Relaxed structures from a DFT study of O at the coincidence interface of Cu(111) with Ta-terminated trigonal Ta2N(0001)

They can include metastable forms and reference structures, such as a clean host or a free molecule. Learned potentials proposed many of the starting structures, and made any amorphous part.

A periodic cell (Cu90N18OTa36), relaxed in r2SCAN with the first 31 atoms held:
145
Lattice="8.849 2.1896 0 -6.3207 6.5687 0 0 0 24.4581" pbc="T T T"
N 0.414 4.614 19.546
N 3.371 5.349 19.546
N 1.256 7.543 19.546
N -0.437 1.718 19.59
N 2.528 2.434 19.555
N 5.494 3.158 19.59
N -2.545 3.871 19.59
N -4.647 6.081 19.555
N -1.689 6.802 19.555
Ta 1.271 1.219 20.847
Ta 4.208 1.929 20.847
Ta -2.966 5.6 20.847
Ta 7.206 2.64 20.903
Ta -0.844 3.46 20.903
Ta 2.095 4.14 20.853
Ta 4.999 4.837 20.903
Ta 0.005 6.324 20.853
Ta 2.941 7.042 20.853
Cu 0.53 4.938 23.033
Cu 3.032 5.288 23.033
Cu -3.376 7.295 23.031
Cu 1.479 7.28 23.033
Cu 0.284 0.52 23.115
Cu 1.645 2.766 23.072
Cu 4.096 3.133 23.115
Cu -1.868 5.094 23.115
Cu -4.493 5.151 23.072
Cu -0.961 7.4 23.072
Cu -0.794 2.678 23.284
Cu 6.504 2.988 23.284
Cu 5.651 5.271 23.284
Cu 2.913 2.191 0.72
Cu 1.69 4.373 0.687
Cu 0.334 6.534 0.678
Cu -4.683 6.589 0.722
Cu -2.167 6.565 0.714
Cu 2.884 6.63 0.679
Cu 0.421 2.148 0.817
Cu 5.362 2.183 0.801
Cu 7.897 2.185 0.76
Cu -0.85 4.334 0.763
Cu -3.402 4.447 0.806
Cu 4.185 4.446 0.755
Cu 6.694 4.384 0.882
Cu -0.913 1.462 2.85
Cu 1.621 1.467 2.833
Cu 4.121 1.457 2.823
Cu -2.196 3.674 2.848
Cu 0.352 3.667 2.821
Cu 2.869 3.661 2.795
Cu 5.381 3.653 2.843
Cu -0.93 5.846 2.797
Cu -3.461 5.866 2.824
Cu 1.598 5.851 2.772
Cu 4.112 5.862 2.805
Cu 0.333 8.022 2.812
Cu 2.862 8.042 2.799
Cu 0.303 0.739 4.879
Cu 2.834 0.741 4.883
Cu -0.968 2.941 4.877
Cu 1.565 2.944 4.877
Cu 4.091 2.934 4.875
Cu 6.629 2.927 4.879
Cu -4.761 5.113 4.872
Cu -2.226 5.122 4.88
Cu 0.301 5.13 4.891
Cu 2.817 5.126 4.881
Cu 5.343 5.12 4.876
Cu -0.953 7.307 4.88
Cu 1.567 7.306 4.889
Cu 0.243 2.223 6.905
Cu 2.8 2.22 6.909
Cu 5.338 2.208 6.924
Cu -3.529 4.374 6.934
Cu 4.045 4.406 6.948
Cu 6.574 4.402 6.924
Cu -4.8 6.571 6.904
Cu -2.245 6.559 6.92
Cu 7.84 2.209 6.96
Cu -0.997 4.386 6.959
Cu 1.526 4.402 6.984
Cu 0.268 6.582 6.993
Cu 2.791 6.591 6.986
Cu 4.043 1.434 8.896
Cu 1.459 1.519 8.858
Cu -3.587 5.824 8.923
Cu -1.065 1.529 8.991
Cu -2.305 3.665 9.035
Cu 2.785 3.672 9.046
Cu 5.312 3.687 8.967
Cu 2.708 8.111 9.038
Cu 0.268 3.651 9.073
Cu -1.022 5.779 9.057
Cu 1.523 5.862 9.095
Cu 4.038 5.887 9.07
Cu 0.192 8.031 9.073
Cu 2.631 0.768 10.747
Cu 4.224 2.796 10.902
Cu 0.19 1.086 11.027
Cu -1.077 3.129 11.149
Cu -2.608 5.097 11.128
Cu -1.186 7.072 11.139
Cu 6.602 2.942 11.151
Cu 5.264 5.043 11.175
Cu 0.371 5.052 11.185
Cu 2.875 5.21 11.157
Cu -5.048 5.374 11.154
Cu 1.368 7.351 11.212
O 2.552 2.433 12.148
Ta 0.879 2.927 13.237
Ta 3.783 3.651 13.33
Ta -1.217 5.111 13.343
Ta -3.329 7.294 13.287
Ta 2.542 8.727 13.341
Ta 5.942 1.482 13.37
Ta -2.079 2.19 13.381
Ta 1.698 5.838 13.39
Ta 4.657 6.54 13.371
N -0.364 1.728 14.618
N 0.448 4.577 14.647
N -4.592 6.104 14.63
N -1.691 6.817 14.645
N 2.538 2.423 14.675
N 5.464 3.179 14.655
N -2.499 3.899 14.657
N 3.393 5.332 14.67
N 1.278 7.549 14.672
Ta 1.272 1.215 15.938
Ta 7.179 2.683 15.924
Ta -0.83 3.407 15.936
Ta 5.075 4.872 15.948
Ta -2.935 5.595 15.934
Ta 0.011 6.328 15.925
Ta 2.966 7.066 15.928
Ta 4.238 1.949 15.95
Ta 2.118 4.143 15.958
Ta 8.845 2.188 18.288
Ta 0.835 2.91 18.298
Ta 3.797 3.641 18.3
Ta 6.74 4.371 18.312
Ta -1.27 5.101 18.292
Ta 1.683 5.837 18.278
Ta 4.637 6.562 18.293
Ta -3.372 7.292 18.288
Ta -0.421 8.027 18.285

A periodic cell (Cu91N18OTa36), relaxed in r2SCAN with the first 31 atoms held:
146
Lattice="8.849 2.1896 0 -6.3207 6.5687 0 0 0 24.4581" pbc="T T T"
N 0.414 4.614 19.546
N 3.371 5.349 19.546
N 1.256 7.543 19.546
N -0.437 1.718 19.59
N 2.528 2.434 19.555
N 5.494 3.158 19.59
N -2.545 3.871 19.59
N -4.647 6.081 19.555
N -1.689 6.802 19.555
Ta 1.271 1.219 20.847
Ta 4.208 1.929 20.847
Ta -2.966 5.6 20.847
Ta 7.206 2.64 20.903
Ta -0.844 3.46 20.903
Ta 2.095 4.14 20.853
Ta 4.999 4.837 20.903
Ta 0.005 6.324 20.853
Ta 2.941 7.042 20.853
Cu 0.53 4.938 23.033
Cu 3.032 5.288 23.033
Cu -3.376 7.295 23.031
Cu 1.479 7.28 23.033
Cu 0.284 0.52 23.115
Cu 1.645 2.766 23.072
Cu 4.096 3.133 23.115
Cu -1.868 5.094 23.115
Cu -4.493 5.151 23.072
Cu -0.961 7.4 23.072
Cu -0.794 2.678 23.284
Cu 6.504 2.988 23.284
Cu 5.651 5.271 23.284
Cu 2.953 2.22 0.713
Cu -0.807 4.366 0.748
Cu 1.734 4.404 0.674
Cu 4.228 4.478 0.749
Cu -4.645 6.62 0.71
Cu -2.127 6.597 0.709
Cu 0.375 6.565 0.675
Cu 2.928 6.662 0.672
Cu 0.461 2.18 0.803
Cu 5.402 2.211 0.803
Cu 7.937 2.216 0.756
Cu -3.356 4.48 0.793
Cu -2.114 2.225 0.875
Cu -0.836 1.52 2.836
Cu 1.693 1.524 2.813
Cu 4.19 1.513 2.811
Cu -2.117 3.731 2.828
Cu 0.428 3.726 2.793
Cu 2.944 3.72 2.777
Cu 5.455 3.71 2.833
Cu -3.391 5.92 2.81
Cu -0.857 5.904 2.778
Cu 1.677 5.909 2.754
Cu 4.192 5.92 2.8
Cu 0.409 8.079 2.803
Cu 2.939 8.099 2.791
Cu 1.668 3.029 4.844
Cu 4.195 3.019 4.849
Cu -0.85 7.393 4.849
Cu 0.413 0.822 4.868
Cu 2.932 0.823 4.858
Cu -0.854 3.023 4.853
Cu 6.743 3.014 4.859
Cu -4.653 5.197 4.874
Cu -2.123 5.205 4.854
Cu 0.41 5.216 4.852
Cu 2.927 5.21 4.861
Cu 5.463 5.204 4.862
Cu 1.68 7.391 4.871
Cu -2.108 2.322 6.912
Cu 0.387 2.331 6.891
Cu 2.93 2.332 6.866
Cu 5.483 2.328 6.876
Cu 7.991 2.32 6.944
Cu -3.386 4.485 6.928
Cu -0.859 4.49 6.909
Cu 1.66 4.514 6.939
Cu 4.203 4.523 6.911
Cu -4.667 6.69 6.91
Cu -2.12 6.677 6.873
Cu 0.411 6.694 6.941
Cu 2.93 6.695 6.979
Cu 4.226 1.595 8.827
Cu 1.629 1.682 8.866
Cu 2.98 3.838 8.939
Cu 5.521 3.831 8.927
Cu -0.884 5.909 8.931
Cu -3.423 5.978 8.905
Cu -0.86 1.647 9.018
Cu -2.13 3.795 9.028
Cu 0.401 3.802 9.027
Cu 0.395 8.176 8.996
Cu 2.884 8.231 9.049
Cu 1.667 5.981 9.079
Cu 4.21 6.037 9.071
Cu 2.869 0.979 10.714
Cu 4.357 3.044 10.812
Cu -0.91 7.256 10.883
Cu 1.847 3.263 11.037
Cu 0.479 1.203 11.129
Cu 6.84 3.022 11.122
Cu -2.396 5.29 11.091
Cu -0.911 3.191 11.189
Cu 0.356 5.232 11.174
Cu 5.481 5.2 11.165
Cu 3.058 5.365 11.18
Cu -4.817 5.526 11.151
Cu 1.576 7.424 11.186
O 4.205 1.928 12.563
Ta -3.501 7.145 13.249
Ta 3.719 3.755 13.294
Ta -0.281 7.994 13.314
Ta 0.812 2.906 13.369
Ta 6.739 4.354 13.398
Ta -1.251 5.088 13.38
Ta 1.679 5.824 13.394
Ta 4.615 6.516 13.368
Ta 2.516 8.707 13.365
N 2.525 2.393 14.61
N 5.449 3.134 14.623
N -1.71 6.81 14.605
N -0.421 1.66 14.673
N -2.549 3.885 14.668
N 0.427 4.609 14.688
N 3.355 5.344 14.713
N -4.654 6.048 14.692
N 1.276 7.512 14.719
Ta 1.255 1.207 15.948
Ta 4.203 1.927 15.89
Ta -0.854 3.387 15.928
Ta -2.952 5.58 15.943
Ta 2.947 7.041 15.945
Ta 7.152 2.662 15.954
Ta 2.095 4.114 15.956
Ta 5.055 4.843 15.953
Ta -0.018 6.307 15.956
Ta 8.842 2.19 18.299
Ta 0.833 2.907 18.296
Ta 3.793 3.638 18.296
Ta 6.737 4.372 18.316
Ta -1.276 5.095 18.298
Ta 1.676 5.829 18.291
Ta 4.635 6.559 18.298
Ta -3.377 7.29 18.285
Ta -0.428 8.025 18.294

A periodic cell (Cu91N18OTa36), relaxed in r2SCAN with the first 31 atoms held:
146
Lattice="8.849 2.1896 0 -6.3207 6.5687 0 0 0 24.4581" pbc="T T T"
N 0.414 4.614 19.546
N 3.371 5.349 19.546
N 1.256 7.543 19.546
N -0.437 1.718 19.59
N 2.528 2.434 19.555
N 5.494 3.158 19.59
N -2.545 3.871 19.59
N -4.647 6.081 19.555
N -1.689 6.802 19.555
Ta 1.271 1.219 20.847
Ta 4.208 1.929 20.847
Ta -2.966 5.6 20.847
Ta 7.206 2.64 20.903
Ta -0.844 3.46 20.903
Ta 2.095 4.14 20.853
Ta 4.999 4.837 20.903
Ta 0.005 6.324 20.853
Ta 2.941 7.042 20.853
Cu 0.53 4.938 23.033
Cu 3.032 5.288 23.033
Cu -3.376 7.295 23.031
Cu 1.479 7.28 23.033
Cu 0.284 0.52 23.115
Cu 1.645 2.766 23.072
Cu 4.096 3.133 23.115
Cu -1.868 5.094 23.115
Cu -4.493 5.151 23.072
Cu -0.961 7.4 23.072
Cu -0.794 2.678 23.284
Cu 6.504 2.988 23.284
Cu 5.651 5.271 23.284
Cu 2.916 2.203 0.71
Cu -0.846 4.347 0.747
Cu 1.696 4.388 0.674
Cu 4.19 4.46 0.744
Cu 0.335 6.548 0.669
Cu -4.683 6.602 0.71
Cu -2.167 6.579 0.702
Cu 2.887 6.644 0.667
Cu 0.424 2.16 0.805
Cu 5.363 2.194 0.795
Cu 7.897 2.197 0.754
Cu -3.398 4.463 0.789
Cu 6.697 4.397 0.872
Cu 1.603 5.879 2.748
Cu -0.91 1.485 2.834
Cu 1.623 1.49 2.811
Cu 4.123 1.478 2.808
Cu -2.19 3.703 2.819
Cu 0.358 3.694 2.789
Cu 2.876 3.685 2.769
Cu 5.388 3.677 2.826
Cu -3.464 5.89 2.801
Cu -0.929 5.875 2.77
Cu 4.12 5.889 2.783
Cu 0.337 8.046 2.806
Cu 2.864 8.064 2.785
Cu -0.961 2.981 4.836
Cu 1.568 2.979 4.83
Cu 4.099 2.967 4.842
Cu -2.229 5.168 4.841
Cu 0.303 5.175 4.84
Cu 2.828 5.163 4.835
Cu 5.361 5.161 4.841
Cu 0.305 0.769 4.855
Cu 2.83 0.774 4.853
Cu 6.636 2.964 4.868
Cu -4.761 5.147 4.854
Cu -0.951 7.344 4.864
Cu 1.572 7.341 4.88
Cu 0.248 2.264 6.854
Cu 2.801 2.262 6.853
Cu 5.345 2.255 6.906
Cu -3.521 4.425 6.901
Cu -1.011 4.456 6.885
Cu 1.534 4.46 6.89
Cu 4.081 4.461 6.878
Cu 6.601 4.458 6.898
Cu -4.804 6.617 6.886
Cu -2.254 6.619 6.887
Cu 7.848 2.251 6.953
Cu 0.272 6.626 6.975
Cu 2.799 6.626 6.971
Cu 1.456 1.576 8.828
Cu 4.036 1.5 8.868
Cu 5.349 3.749 8.924
Cu 0.194 3.762 8.883
Cu 2.852 3.764 8.871
Cu -3.584 5.872 8.887
Cu -1.054 1.571 8.982
Cu -2.3 3.726 9.014
Cu -1.052 5.871 9.018
Cu 4.058 5.943 9.047
Cu 2.72 8.143 9.032
Cu 1.525 5.906 9.078
Cu 0.202 8.078 9.062
Cu 2.633 0.771 10.723
Cu 1.49 3.185 10.719
Cu 4.188 2.913 10.83
Cu 0.161 1.048 11.041
Cu 6.558 2.965 11.149
Cu -1.036 3.155 11.144
Cu -2.566 5.152 11.116
Cu 2.891 5.253 11.148
Cu -1.216 7.186 11.109
Cu 5.305 5.109 11.16
Cu 0.27 5.212 11.17
Cu -5.019 5.379 11.153
Cu 1.391 7.409 11.214
O 2.575 2.412 12.228
Ta 0.857 2.903 13.309
Ta 3.799 3.65 13.348
Ta -3.334 7.259 13.312
Ta -2.088 2.179 13.384
Ta -1.235 5.102 13.366
Ta 1.688 5.827 13.39
Ta 4.65 6.529 13.374
Ta -0.375 8.033 13.372
Ta 2.539 8.712 13.361
N -0.385 1.706 14.647
N -4.597 6.087 14.65
N 2.54 2.412 14.706
N 5.464 3.164 14.665
N -2.508 3.884 14.671
N 0.439 4.574 14.667
N 3.389 5.321 14.678
N -1.692 6.809 14.657
N 1.275 7.531 14.684
Ta 7.173 2.671 15.935
Ta -2.938 5.584 15.945
Ta 0.007 6.317 15.936
Ta 2.962 7.052 15.938
Ta 1.268 1.201 15.956
Ta 4.234 1.938 15.962
Ta -0.834 3.396 15.95
Ta 2.114 4.133 15.97
Ta 5.072 4.862 15.957
Ta 0.835 2.909 18.303
Ta 3.797 3.64 18.305
Ta 6.739 4.37 18.316
Ta -1.27 5.099 18.295
Ta 1.682 5.836 18.283
Ta 4.637 6.561 18.297
Ta -3.373 7.29 18.294
Ta -0.422 8.025 18.292
Ta 2.523 8.756 18.291

A periodic cell (Cu91N18OTa36), relaxed in r2SCAN with the first 31 atoms held:
146
Lattice="8.849 2.1896 0 -6.3207 6.5687 0 0 0 24.4581" pbc="T T T"
N 0.414 4.614 19.546
N 3.371 5.349 19.546
N 1.256 7.543 19.546
N -0.437 1.718 19.59
N 2.528 2.434 19.555
N 5.494 3.158 19.59
N -2.545 3.871 19.59
N -4.647 6.081 19.555
N -1.689 6.802 19.555
Ta 1.271 1.219 20.847
Ta 4.208 1.929 20.847
Ta -2.966 5.6 20.847
Ta 7.206 2.64 20.903
Ta -0.844 3.46 20.903
Ta 2.095 4.14 20.853
Ta 4.999 4.837 20.903
Ta 0.005 6.324 20.853
Ta 2.941 7.042 20.853
Cu 0.53 4.938 23.033
Cu 3.032 5.288 23.033
Cu -3.376 7.295 23.031
Cu 1.479 7.28 23.033
Cu 0.284 0.52 23.115
Cu 1.645 2.766 23.072
Cu 4.096 3.133 23.115
Cu -1.868 5.094 23.115
Cu -4.493 5.151 23.072
Cu -0.961 7.4 23.072
Cu -0.794 2.678 23.284
Cu 6.504 2.988 23.284
Cu 5.651 5.271 23.284
Cu 2.955 2.248 0.712
Cu -0.802 4.394 0.742
Cu 1.739 4.433 0.666
Cu 4.231 4.507 0.743
Cu -4.642 6.649 0.708
Cu -2.127 6.626 0.707
Cu 0.375 6.595 0.672
Cu 2.931 6.693 0.662
Cu 0.465 2.209 0.802
Cu 5.402 2.239 0.804
Cu 7.939 2.246 0.756
Cu -3.351 4.51 0.784
Cu -2.11 2.254 0.871
Cu 1.681 5.965 2.736
Cu -0.829 1.571 2.831
Cu 1.699 1.575 2.811
Cu 4.19 1.563 2.812
Cu -2.11 3.786 2.816
Cu 0.438 3.78 2.778
Cu 2.95 3.774 2.767
Cu 5.46 3.764 2.824
Cu -3.387 5.97 2.81
Cu -0.856 5.957 2.768
Cu 4.197 5.977 2.787
Cu 0.411 8.13 2.801
Cu 2.945 8.151 2.786
Cu -0.837 3.102 4.83
Cu 1.68 3.103 4.828
Cu 4.2 3.095 4.835
Cu 6.747 3.089 4.844
Cu 0.414 5.294 4.826
Cu 2.931 5.291 4.836
Cu 5.469 5.288 4.841
Cu -0.851 7.465 4.845
Cu 0.424 0.895 4.864
Cu 2.935 0.893 4.865
Cu -4.649 5.274 4.881
Cu -2.117 5.279 4.856
Cu 1.685 7.465 4.858
Cu -2.091 2.434 6.859
Cu 0.418 2.43 6.875
Cu 2.935 2.424 6.856
Cu 5.484 2.423 6.856
Cu 8.001 2.412 6.919
Cu -3.38 4.596 6.94
Cu -0.841 4.59 6.898
Cu 1.66 4.62 6.898
Cu 4.207 4.628 6.872
Cu -4.663 6.786 6.935
Cu -2.121 6.772 6.889
Cu 0.414 6.786 6.916
Cu 2.929 6.794 6.978
Cu 4.217 1.726 8.827
Cu 6.711 1.692 8.946
Cu -0.814 1.78 8.917
Cu 1.658 1.784 8.905
Cu 2.944 3.971 8.872
Cu 5.548 3.971 8.852
Cu -0.87 6.042 8.93
Cu -2.099 3.941 8.998
Cu 0.42 3.922 9.023
Cu -3.428 6.142 8.975
Cu 4.213 6.152 9.04
Cu 1.668 6.095 9.073
Cu 2.881 8.336 9.069
Cu 4.253 3.295 10.692
Cu 2.92 1.26 10.88
Cu 6.947 3.186 10.867
Cu -0.973 7.442 10.882
Cu 0.479 1.291 11.134
Cu 1.831 3.443 11.078
Cu -2.338 5.514 11.101
Cu 5.529 5.509 11.064
Cu -0.885 3.305 11.177
Cu 0.322 5.384 11.152
Cu 3.094 5.52 11.191
Cu -4.767 5.664 11.183
Cu 1.562 7.52 11.197
O 5.465 3.097 12.27
Ta 3.755 3.626 13.31
Ta -3.4 7.201 13.316
Ta 0.804 2.885 13.373
Ta 6.71 4.329 13.361
Ta -1.256 5.061 13.381
Ta 1.673 5.805 13.39
Ta 4.616 6.51 13.362
Ta -0.397 7.987 13.356
Ta 2.516 8.709 13.369
N 2.532 2.4 14.627
N -1.68 6.797 14.645
N -0.454 1.673 14.669
N 5.458 3.122 14.729
N -2.529 3.841 14.662
N 0.415 4.581 14.688
N 3.366 5.286 14.671
N -4.649 6.048 14.663
N 1.238 7.51 14.69
Ta 1.259 1.19 15.927
Ta 2.095 4.101 15.95
Ta -2.959 5.572 15.926
Ta 2.943 7.028 15.942
Ta 4.193 1.909 15.954
Ta 7.165 2.648 15.98
Ta -0.852 3.378 15.96
Ta 5.045 4.846 15.972
Ta -0.013 6.289 15.958
Ta 0.834 2.903 18.295
Ta 3.791 3.636 18.304
Ta 6.738 4.371 18.326
Ta -1.277 5.096 18.299
Ta 1.682 5.828 18.287
Ta 4.633 6.561 18.291
Ta -3.379 7.286 18.283
Ta -0.428 8.021 18.303
Ta 2.528 8.753 18.294

A periodic cell (Cu90N18OTa36), relaxed in r2SCAN with the first 31 atoms held:
145
Lattice="8.849 2.1896 0 -6.3207 6.5687 0 0 0 24.4581" pbc="T T T"
N 0.414 4.614 19.546
N 3.371 5.349 19.546
N 1.256 7.543 19.546
N -0.437 1.718 19.59
N 2.528 2.434 19.555
N 5.494 3.158 19.59
N -2.545 3.871 19.59
N -4.647 6.081 19.555
N -1.689 6.802 19.555
Ta 1.271 1.219 20.847
Ta 4.208 1.929 20.847
Ta -2.966 5.6 20.847
Ta 7.206 2.64 20.903
Ta -0.844 3.46 20.903
Ta 2.095 4.14 20.853
Ta 4.999 4.837 20.903
Ta 0.005 6.324 20.853
Ta 2.941 7.042 20.853
Cu 0.53 4.938 23.033
Cu 3.032 5.288 23.033
Cu -3.376 7.295 23.031
Cu 1.479 7.28 23.033
Cu 0.284 0.52 23.115
Cu 1.645 2.766 23.072
Cu 4.096 3.133 23.115
Cu -1.868 5.094 23.115
Cu -4.493 5.151 23.072
Cu -0.961 7.4 23.072
Cu -0.794 2.678 23.284
Cu 6.504 2.988 23.284
Cu 5.651 5.271 23.284
Cu 2.964 2.2 0.721
Cu 1.744 4.383 0.683
Cu 0.387 6.545 0.684
Cu -4.633 6.6 0.717
Cu -2.114 6.577 0.719
Cu 2.937 6.64 0.68
Cu 0.47 2.159 0.809
Cu 5.415 2.189 0.811
Cu 7.946 2.196 0.761
Cu -0.796 4.347 0.757
Cu -3.346 4.46 0.804
Cu 4.238 4.455 0.758
Cu -2.104 2.206 0.882
Cu -0.821 1.482 2.849
Cu 1.709 1.489 2.828
Cu 4.21 1.476 2.829
Cu -2.097 3.694 2.844
Cu 0.449 3.687 2.814
Cu 2.962 3.681 2.8
Cu 5.472 3.671 2.846
Cu -3.369 5.886 2.825
Cu -0.834 5.865 2.796
Cu 1.696 5.871 2.773
Cu 4.21 5.882 2.811
Cu 0.427 8.04 2.817
Cu 2.957 8.062 2.798
Cu 0.433 0.768 4.884
Cu 2.959 0.773 4.883
Cu -0.826 2.965 4.878
Cu 1.698 2.971 4.882
Cu 4.224 2.963 4.882
Cu 6.762 2.958 4.878
Cu -4.628 5.146 4.878
Cu 5.489 5.146 4.877
Cu -2.09 5.15 4.874
Cu 0.443 5.159 4.884
Cu 2.958 5.154 4.886
Cu -0.822 7.337 4.875
Cu 1.703 7.337 4.889
Cu -2.085 2.243 6.936
Cu 0.431 2.249 6.929
Cu 5.515 2.249 6.918
Cu 2.974 2.261 6.919
Cu -3.356 4.414 6.923
Cu -0.812 4.411 6.941
Cu -4.643 6.622 6.924
Cu -2.086 6.605 6.898
Cu 8.005 2.247 6.969
Cu 1.711 4.443 6.981
Cu 4.242 4.449 6.954
Cu 0.442 6.618 6.981
Cu 2.962 6.627 6.986
Cu 4.285 1.5 8.884
Cu 1.713 1.571 8.93
Cu -3.395 5.886 8.896
Cu -0.815 1.567 9.028
Cu -2.1 3.699 9.004
Cu 5.544 3.699 9
Cu 3.061 3.754 9.025
Cu -0.847 5.802 8.981
Cu 2.892 8.15 9.039
Cu 0.503 3.696 9.069
Cu 1.698 5.888 9.111
Cu 4.243 5.959 9.075
Cu 0.4 8.05 9.089
Cu 3.038 0.789 10.775
Cu 0.562 1.214 11.13
Cu 4.608 2.691 11.094
Cu 2.186 3.022 11.117
Cu -0.897 3.169 11.098
Cu 5.483 5.01 11.144
Cu -2.536 5.059 11.081
Cu -0.896 6.93 11.087
Cu 6.99 2.969 11.162
Cu 3.123 5.311 11.18
Cu -4.889 5.509 11.155
Cu 1.57 7.334 11.18
O 0.388 4.587 12.211
Ta 5.91 1.469 13.339
Ta 3.748 3.669 13.332
Ta -1.24 5.101 13.321
Ta 1.639 5.796 13.325
Ta -3.412 7.275 13.263
Ta 0.806 2.928 13.35
Ta 6.738 4.376 13.376
Ta 4.613 6.53 13.354
Ta 2.509 8.711 13.357
N 2.5 2.409 14.629
N 5.452 3.165 14.633
N -2.526 3.914 14.648
N -4.637 6.076 14.646
N -1.715 6.799 14.616
N -0.421 1.691 14.657
N 0.401 4.617 14.727
N 3.328 5.358 14.66
N 1.251 7.506 14.656
Ta 1.251 1.206 15.933
Ta 4.199 1.945 15.907
Ta 7.141 2.672 15.927
Ta 5.042 4.86 15.924
Ta -2.967 5.599 15.929
Ta 2.936 7.056 15.938
Ta -0.869 3.396 15.964
Ta 2.104 4.126 15.958
Ta -0.022 6.338 15.957
Ta 5.889 1.461 18.286
Ta 8.842 2.19 18.291
Ta 0.833 2.907 18.296
Ta 3.793 3.638 18.287
Ta 6.732 4.369 18.31
Ta -1.28 5.099 18.3
Ta 1.68 5.834 18.29
Ta 4.634 6.559 18.29
Ta -3.376 7.293 18.283

A periodic cell (Cu91N18OTa36), relaxed in r2SCAN with the first 31 atoms held:
146
Lattice="8.849 2.1896 0 -6.3207 6.5687 0 0 0 24.4581" pbc="T T T"
N 0.414 4.614 19.546
N 3.371 5.349 19.546
N 1.256 7.543 19.546
N -0.437 1.718 19.59
N 2.528 2.434 19.555
N 5.494 3.158 19.59
N -2.545 3.871 19.59
N -4.647 6.081 19.555
N -1.689 6.802 19.555
Ta 1.271 1.219 20.847
Ta 4.208 1.929 20.847
Ta -2.966 5.6 20.847
Ta 7.206 2.64 20.903
Ta -0.844 3.46 20.903
Ta 2.095 4.14 20.853
Ta 4.999 4.837 20.903
Ta 0.005 6.324 20.853
Ta 2.941 7.042 20.853
Cu 0.53 4.938 23.033
Cu 3.032 5.288 23.033
Cu -3.376 7.295 23.031
Cu 1.479 7.28 23.033
Cu 0.284 0.52 23.115
Cu 1.645 2.766 23.072
Cu 4.096 3.133 23.115
Cu -1.868 5.094 23.115
Cu -4.493 5.151 23.072
Cu -0.961 7.4 23.072
Cu -0.794 2.678 23.284
Cu 6.504 2.988 23.284
Cu 5.651 5.271 23.284
Cu 2.887 2.225 0.716
Cu 1.67 4.41 0.676
Cu 4.164 4.483 0.746
Cu -4.706 6.625 0.714
Cu -2.192 6.601 0.701
Cu 0.309 6.572 0.668
Cu 2.865 6.668 0.665
Cu 0.397 2.184 0.817
Cu 5.335 2.219 0.795
Cu 7.874 2.221 0.76
Cu -0.872 4.368 0.751
Cu -3.422 4.482 0.79
Cu 6.673 4.416 0.879
Cu 1.556 5.923 2.742
Cu 1.575 1.528 2.824
Cu 4.074 1.522 2.811
Cu -2.234 3.741 2.826
Cu 0.311 3.733 2.795
Cu 2.827 3.726 2.773
Cu 5.34 3.719 2.836
Cu -3.507 5.929 2.806
Cu -0.978 5.918 2.77
Cu 4.075 5.931 2.786
Cu 0.287 8.091 2.81
Cu 2.819 8.107 2.792
Cu -0.956 1.525 2.854
Cu 1.496 3.034 4.837
Cu 0.233 5.236 4.83
Cu 2.758 5.225 4.829
Cu 0.24 0.826 4.883
Cu 2.761 0.832 4.864
Cu -1.029 3.039 4.855
Cu 4.026 3.027 4.852
Cu 6.564 3.025 4.888
Cu -4.823 5.212 4.864
Cu -2.294 5.224 4.85
Cu 5.295 5.223 4.855
Cu -1.026 7.409 4.867
Cu 1.503 7.405 4.872
Cu 0.152 2.338 6.884
Cu 2.698 2.335 6.867
Cu 5.241 2.332 6.926
Cu -3.603 4.519 6.925
Cu -1.094 4.531 6.895
Cu 1.437 4.536 6.875
Cu 3.987 4.541 6.881
Cu 6.506 4.533 6.927
Cu -4.885 6.695 6.929
Cu -2.351 6.691 6.895
Cu 0.177 6.71 6.949
Cu 2.71 6.715 6.948
Cu 7.756 2.326 6.973
Cu 3.89 1.567 8.878
Cu 1.331 1.661 8.873
Cu 0.096 3.861 8.911
Cu 2.713 3.854 8.861
Cu -1.185 1.657 9.029
Cu -2.401 3.83 9.031
Cu 5.21 3.827 8.954
Cu -3.692 6.005 8.985
Cu -1.175 5.981 8.997
Cu 1.409 6.016 9.006
Cu 3.976 6.049 8.991
Cu 6.404 1.595 9.059
Cu 2.622 8.24 9.062
Cu 3.932 2.942 10.83
Cu 1.394 3.219 10.767
Cu 2.41 0.988 10.912
Cu 2.789 5.373 10.959
Cu -0.015 1.16 11.125
Cu 6.349 3.014 11.148
Cu 0.1 5.418 11.067
Cu -1.395 7.352 11.119
Cu -1.132 3.315 11.15
Cu 5.208 5.178 11.154
Cu -2.655 5.286 11.162
Cu -5.083 5.419 11.175
Cu 1.322 7.523 11.195
O 2.158 4.075 12.557
Ta 0.76 2.799 13.294
Ta 4.011 3.635 13.299
Ta 1.671 5.912 13.338
Ta -3.296 7.249 13.336
Ta -2.037 2.159 13.373
Ta -4.171 4.348 13.392
Ta -1.211 5.101 13.369
Ta -0.344 8.01 13.377
Ta 2.562 8.696 13.386
N 2.572 2.41 14.597
N 0.472 4.578 14.639
N 3.392 5.307 14.629
N -0.388 1.653 14.706
N 5.539 3.121 14.706
N -2.478 3.861 14.666
N -4.603 6.074 14.669
N -1.636 6.807 14.678
N 1.291 7.536 14.725
Ta 1.304 1.192 15.945
Ta 2.144 4.102 15.902
Ta 5.086 4.845 15.946
Ta -2.919 5.577 15.924
Ta 4.238 1.923 15.951
Ta 7.197 2.66 15.95
Ta -0.811 3.388 15.955
Ta 0.027 6.299 15.959
Ta 2.989 7.024 15.95
Ta 0.84 2.906 18.293
Ta 3.798 3.637 18.295
Ta 6.74 4.374 18.318
Ta -1.27 5.097 18.298
Ta 1.688 5.831 18.285
Ta -6.316 6.566 18.3
Ta 4.642 6.559 18.295
Ta -3.368 7.287 18.29
Ta -0.423 8.023 18.299
